Relaxed structures: amorphous Fe63Ta20B17

A learned potential made each cell by melting and quenching, and DFT then relaxed it at 0 K.

A cell of the glass, with its volume free (B17Fe62Ta19), relaxed in r2SCAN:
98
Lattice="10.5229 0 0 0 10.5229 0 0 0 10.5229" pbc="T T T"
Fe 1.088 0.321 0.015
B 4.737 6.076 0.088
Ta 8.421 3.186 0.252
Ta 6.33 1.293 0.624
Ta 8.903 7.215 0.784
Fe 5.435 9.492 0.767
Fe 7.761 9.492 1.038
B 6.377 3.65 1.059
B 10.352 1.474 1.259
Ta 3.379 0.24 1.354
Fe 5.943 7.347 1.361
Fe 3.446 6.989 1.546
Fe 1.758 2.692 1.571
Fe 4.404 2.842 1.609
Fe 1.115 6.114 1.562
Fe 10.149 9.617 1.579
Fe 5.201 5.103 1.84
Fe 7.816 5.122 1.808
Fe 1.845 8.783 1.983
B 9.796 5.4 2.106
Fe 8.485 1.061 2.31
Fe 9.889 3.233 2.371
Fe 1.121 0.557 2.672
Fe 2.887 4.645 2.677
Ta 6.957 3.076 3.111
Fe 4.74 8.664 3.141
B 8.946 8.823 3.071
Fe 5.344 0.849 3.174
Fe 10.262 7.252 3.169
Fe 7.03 9.696 3.243
Fe 3.027 1.886 3.43
Ta 7.391 7.07 3.352
Fe 0.672 5.024 3.665
Fe 4.683 6.239 3.792
Fe 4.602 3.497 4.031
Fe 8.804 4.956 4.007
Ta 2.364 7.144 4
Fe 0.902 2.763 4.123
Fe 9.608 0.256 4.234
B 7.39 1.001 4.249
Fe 3.016 10.035 4.321
Fe 8.918 2.476 4.533
Fe 0.643 9.036 4.499
B 1.277 0.79 4.651
B 4.328 1.186 4.907
Fe 6.347 5.067 5.018
Fe 2.636 4.664 5.11
B 4.121 8.453 5.289
Fe 5.765 10.133 5.313
Fe 6.117 7.788 5.36
Ta 8.658 8.6 5.53
Fe 6.062 2.24 5.642
B 8.065 6.351 5.552
Fe 2.742 2.222 5.799
Ta 10.49 6.351 5.774
B 4.495 3.832 5.993
Fe 0.023 1.736 6.111
Fe 4.244 6.321 6.205
Ta 8.355 4.087 6.345
Fe 0.724 3.916 6.432
Fe 2.378 8.113 6.42
Fe 1.34 10.324 6.398
Ta 8.101 0.771 6.546
Fe 3.802 0.059 6.677
B 6.858 9.248 7.08
Fe 6.755 6.544 7.21
Fe 5.883 4.356 7.348
B 5.892 0.337 7.371
Fe 0.108 8.589 7.387
Fe 4.75 8.502 7.486
Fe 4.579 2.208 7.622
Ta 3.103 4.45 7.713
B 8.532 9.199 7.791
B 10.022 4.841 7.851
Fe 1.177 6.13 8.043
Ta 1.791 1.901 8.127
Fe 10.148 0.352 8.179
Fe 9.609 2.763 8.3
Ta 9.05 6.841 8.307
B 2.978 7.137 8.297
Fe 6.987 2.205 8.372
B 0.931 4.094 8.607
Fe 4.852 6.198 8.627
Fe 7.955 4.529 8.668
Ta 2.402 9.569 8.686
Fe 7.295 10.464 9.011
Fe 4.733 0.348 9.197
Ta 6.717 8.132 9.382
Ta 5.221 3.784 9.708
Fe 9.442 9.121 9.691
Fe 4.01 8.028 9.957
Fe 3.247 2.132 10.11
Fe 10.196 5.066 10.112
Ta 1.094 7.639 10.106
Fe 0.47 2.706 10.202
Fe 9.035 0.84 10.301
Fe 6.864 5.697 10.295
Ta 2.585 4.841 10.439

A cell of the glass, with its volume free (B17Fe64Ta21), relaxed in r2SCAN:
102
Lattice="10.699 0 0 0 10.699 0 0 0 10.699" pbc="T T T"
Fe 4.837 5.216 0.105
Fe 8.493 8.109 0.149
Fe 1.609 2.007 0.158
Fe 4.625 7.539 0.194
Fe 9.945 1.537 0.312
B 8.166 0.498 0.489
Fe 9.085 6.073 0.665
Fe 1.379 9.94 0.746
Fe 2.692 4.372 0.791
Fe 7.443 2.26 1.098
Fe 2.432 7.385 1.291
Fe 7.115 9.674 1.426
Fe 9.699 9.859 1.396
Fe 5.16 2.982 1.503
Fe 0.208 3.913 1.481
Fe 7.006 4.731 1.465
Fe 6.544 7.13 1.534
Ta 4.113 9.762 1.679
Fe 3.334 1.509 1.797
B 8.815 3.386 1.955
B 1.667 5.569 2.131
Ta 0.093 7.432 2.19
Fe 8.752 1.086 2.648
Ta 0.766 1.171 2.551
Ta 4.504 5.218 2.662
Fe 4.366 7.618 2.782
Fe 8.381 7.914 2.785
Fe 6.113 0.761 2.853
Fe 2.143 3.608 2.927
Fe 8.919 5.268 2.885
Fe 1.958 9.194 3.011
B 8.032 9.878 3.287
Fe 9.935 3.047 3.554
Fe 4.396 2.771 3.739
Ta 7.199 3.195 3.813
Fe 0.525 5.194 3.812
Fe 2.468 6.678 3.845
Fe 10.051 9.758 3.827
Fe 3.989 0.301 3.931
B 2.551 1.788 3.878
Ta 6.011 8.9 3.946
Ta 6.85 6.129 4.283
B 10.123 1.087 4.453
Fe 9.617 6.797 4.576
Fe 7.731 0.547 4.812
B 5.764 1.63 4.819
B 4.606 6.837 4.818
Fe 3.479 4.672 4.996
Fe 0.795 8.129 5.005
Ta 1.501 0.111 5.158
Ta 1.01 2.92 5.285
Ta 3.467 8.904 5.295
B 9.205 2.202 5.393
Ta 8.251 8.638 5.519
Fe 3.507 1.742 5.793
Ta 9.329 4.557 5.795
B 7.036 4.429 5.915
Fe 5.514 10.661 5.905
Fe 5.308 3.287 6.054
Fe 1.035 5.691 6.054
Fe 7.416 2.231 6.447
Fe 3.12 6.663 6.374
Fe 5.392 5.545 6.467
Ta 9.842 0.034 6.597
Ta 5.748 7.913 6.83
Fe 7.849 6.293 6.876
Fe 10.237 7.411 7.007
Fe 1.209 1.664 7.443
Ta 2.885 3.947 7.405
B 0.506 4.196 7.358
Fe 1.394 8.907 7.358
Fe 2.931 0.038 7.54
B 3.406 8.382 7.584
Ta 7.25 10.456 7.692
Ta 9.677 2.555 7.922
Fe 7.436 4.062 7.98
Ta 5.093 1.785 8.092
Fe 8.393 8.212 8.285
B 10.277 9.169 8.273
Fe 4.83 9.77 8.316
Fe 1.58 6.232 8.422
Fe 5.105 4.469 8.508
Fe 9.78 5.572 8.53
Fe 4.14 6.678 8.596
B 2.688 1.877 8.73
Fe 0.802 0.037 9.175
Fe 7.79 1.655 9.29
Fe 1.052 3.697 9.362
B 3.107 4.887 9.475
Ta 6.967 6.172 9.53
Fe 2.676 8.565 9.623
Fe 9.103 10.238 9.621
Fe 6.469 8.716 9.716
Fe 0.113 8.054 9.883
Fe 3.237 0.351 10.029
Fe 3.811 2.887 10.07
Fe 6.316 3.375 10.104
B 4.532 9.43 10.202
Ta 8.952 3.905 10.313
B 2.903 6.422 10.261
Ta 5.819 0.618 10.582
Fe 0.831 5.818 10.697

A cell of the glass, with its volume free (B17Fe62Ta19), relaxed in r2SCAN:
98
Lattice="10.5168 0 0 0 10.5168 0 0 0 10.5168" pbc="T T T"
Fe 3.943 4.656 0.116
B 5.837 5.668 0.062
Fe 7.396 0.931 0.205
Fe 8.824 9.221 0.311
Fe 4.733 0.615 0.393
Fe 1.862 1.457 0.628
Fe 0.908 9.42 0.943
Fe 8.34 3.454 1.084
Fe 10.513 7.154 1.174
Ta 4.514 6.935 1.434
Fe 4.255 2.585 1.548
Fe 1.798 5.604 1.492
Ta 9.6 1.04 1.554
B 2.547 3.703 1.613
Ta 7.645 6.743 1.562
Ta 6.36 9.542 1.556
Fe 6.06 4.459 1.75
Fe 0.522 3.2 1.821
Fe 3.355 9.347 1.794
B 2.046 7.625 1.988
B 3.208 0.815 2.106
Fe 6.938 1.799 2.31
Fe 9.86 5.181 2.466
B 7.812 4.755 2.739
Fe 1.16 0.369 2.802
Fe 3.99 4.627 2.971
Ta 9.892 8.788 2.993
Fe 4.946 0.825 3.148
B 5.445 2.95 3.109
Fe 2.419 2.345 3.241
B 1.795 8.796 3.219
Fe 8.916 3.106 3.414
Fe 7.555 8.584 3.608
B 0.254 2.036 3.71
Fe 1.675 4.585 3.695
Fe 0.722 6.802 3.706
Fe 5.838 6.308 3.767
Fe 3.186 6.882 3.817
B 6.771 10.463 3.762
Fe 8.854 0.334 4.033
Fe 8.318 6.274 4.042
Ta 5.099 8.796 4.043
Fe 3.009 10.291 4.18
Fe 6.589 4.126 4.265
Fe 4.276 2.637 4.677
Ta 7.062 1.831 5.095
Fe 0.548 0.341 5.168
B 6.997 7.54 5.222
Ta 9.955 4.935 5.33
Fe 1.52 8.654 5.314
Fe 9.733 2.506 5.425
Ta 1.693 2.823 5.737
Ta 4.174 4.932 5.734
Ta 9.433 7.946 5.739
Fe 4.874 0.476 5.783
B 3.593 8.947 5.824
Fe 1.796 6.309 5.931
Fe 4.908 7.247 6.04
Ta 7.177 9.708 6.098
B 5.888 3.378 6.313
Ta 7.039 5.55 6.388
Fe 2.659 0.186 6.603
Fe 3.993 2.368 7.024
Fe 8.176 3.431 7.015
B 1.064 4.765 7.004
Ta 9.244 0.889 7.096
B 0.821 7.728 7.193
Fe 5.017 9.145 7.341
Fe 0.668 9.79 7.44
Fe 7.128 7.586 7.725
Fe 2.771 8.366 7.749
Ta 9.762 6.103 7.822
Fe 2.833 4.203 7.93
Ta 6.42 1.679 8.071
Fe 10.387 3.579 8.135
Fe 5.324 4.077 8.201
Fe 8.921 8.964 8.269
Fe 1.859 6.187 8.389
Fe 4.181 0.398 8.5
Ta 1.56 1.729 8.453
Ta 4.674 6.492 8.646
B 8.258 0.299 9.05
Fe 6.542 9.738 9.172
Ta 7.53 4.812 9.295
Fe 0.519 8.227 9.317
Fe 8.776 2.348 9.392
Fe 3.847 2.503 9.535
Fe 2.326 10.012 9.624
Fe 10.314 0.278 9.656
Fe 8.965 7.023 9.899
Fe 6.584 7.599 10.019
Fe 4.451 8.847 9.981
Fe 1.684 3.966 10.11
B 0.739 6.189 10.054
B 0.067 2.536 10.328
Fe 6.097 2.968 10.433
Fe 2.466 7.447 10.422
Fe 9.93 4.727 10.472

A cell of the glass, with its volume free (B17Fe64Ta21), relaxed in r2SCAN:
102
Lattice="10.6889 0 0 0 10.6889 0 0 0 10.6889" pbc="T T T"
Fe 7.794 1.405 0.028
Fe 3.355 5.211 0.067
Fe 5.008 9.162 0.24
Fe 10.388 0.667 0.29
Fe 7.57 3.816 0.481
Fe 3.123 2.474 0.735
B 4.977 6.549 0.651
Fe 2.789 10.58 0.703
Fe 1.195 6.286 0.939
Fe 3.187 7.623 0.919
Ta 8.197 9.86 0.884
Fe 8.955 7.413 1.138
Ta 1.05 3.716 1.169
Fe 5.055 4.022 1.34
Ta 0.545 8.886 1.293
Fe 9.511 5.084 1.507
Fe 6.875 5.785 1.525
Fe 6.653 2.269 1.951
Ta 9.263 2.304 2.011
Fe 5.456 0.048 2.053
Fe 1.204 1.343 2.14
B 4.635 2.083 2.161
B 9.943 10.601 2.343
Ta 6.081 8.107 2.441
Fe 3.834 5.919 2.533
B 10.614 6.715 2.468
Fe 3.585 9.086 2.613
B 1.373 5.332 2.813
Fe 3.042 3.22 3.02
Fe 7.632 0.501 3.066
Fe 3.508 0.801 3.34
Fe 7.368 4.158 3.302
Fe 1.925 7.31 3.325
Fe 1.34 10.089 3.353
Fe 0.387 3.479 3.533
B 6.081 6.126 3.62
Ta 8.408 6.618 3.574
Fe 10.49 8.286 3.796
Fe 10.216 0.89 4.067
Fe 5.704 1.809 4.087
Fe 5.014 4.432 4.215
Fe 5.542 9.927 4.274
Fe 0.045 5.79 4.405
Ta 8.465 9.46 4.43
Fe 8.417 2.345 4.578
Fe 4.374 7.073 4.639
Ta 1.755 1.593 5.019
Ta 2.367 4.866 4.968
Ta 2.923 9.291 5.067
Fe 6.588 7.931 5.21
Fe 8.864 4.61 5.326
Fe 3.994 2.673 5.383
B 4.337 0.508 5.482
Fe 6.69 5.659 5.595
Fe 0.305 9.552 5.667
Fe 0.087 3.346 5.77
Fe 6.662 3.327 5.943
Fe 1.082 7.246 5.944
Fe 9.102 7.069 6.047
Ta 7.072 0.687 6.223
Fe 9.693 0.687 6.291
B 5.22 6.854 6.615
Fe 3.173 6.506 6.729
Ta 5.062 9.217 6.918
Fe 8.044 9.027 7.035
Fe 2.686 0.438 7.071
Fe 8.948 2.779 7.094
Fe 4.911 4.698 7.088
Fe 2.699 3.521 7.217
B 0.644 10.499 7.415
Fe 2.261 8.894 7.495
Ta 4.812 1.616 7.554
Fe 7.978 4.984 7.607
Ta 0.112 5.31 7.661
Ta 0.678 2.074 7.927
Fe 6.813 7.027 7.899
Fe 10.479 8.575 7.867
B 8.992 6.923 8.118
B 1.54 7.109 8.109
B 3.154 5.16 8.549
Ta 7.062 2.666 8.649
Ta 9.064 0.342 8.745
Fe 6.56 10.589 8.882
Ta 4.167 7.247 9.019
B 6.053 8.686 8.99
Fe 3.861 10.036 9.08
Fe 2.883 1.565 9.234
Fe 4.261 3.437 9.313
Fe 1.189 10.51 9.344
Fe 8.335 8.473 9.35
Fe 1.74 3.854 9.463
B 1.692 6.045 9.503
Ta 5.955 5.163 9.691
Ta 9.685 3.183 9.824
Fe 10.465 7.192 9.787
Fe 1.852 8.369 9.822
Fe 8.531 5.742 9.853
B 10.139 9.338 9.993
B 0.124 5.159 10.153
B 1.227 1.824 10.399
Ta 5.215 1.31 10.548
Fe 6.68 7.495 10.527
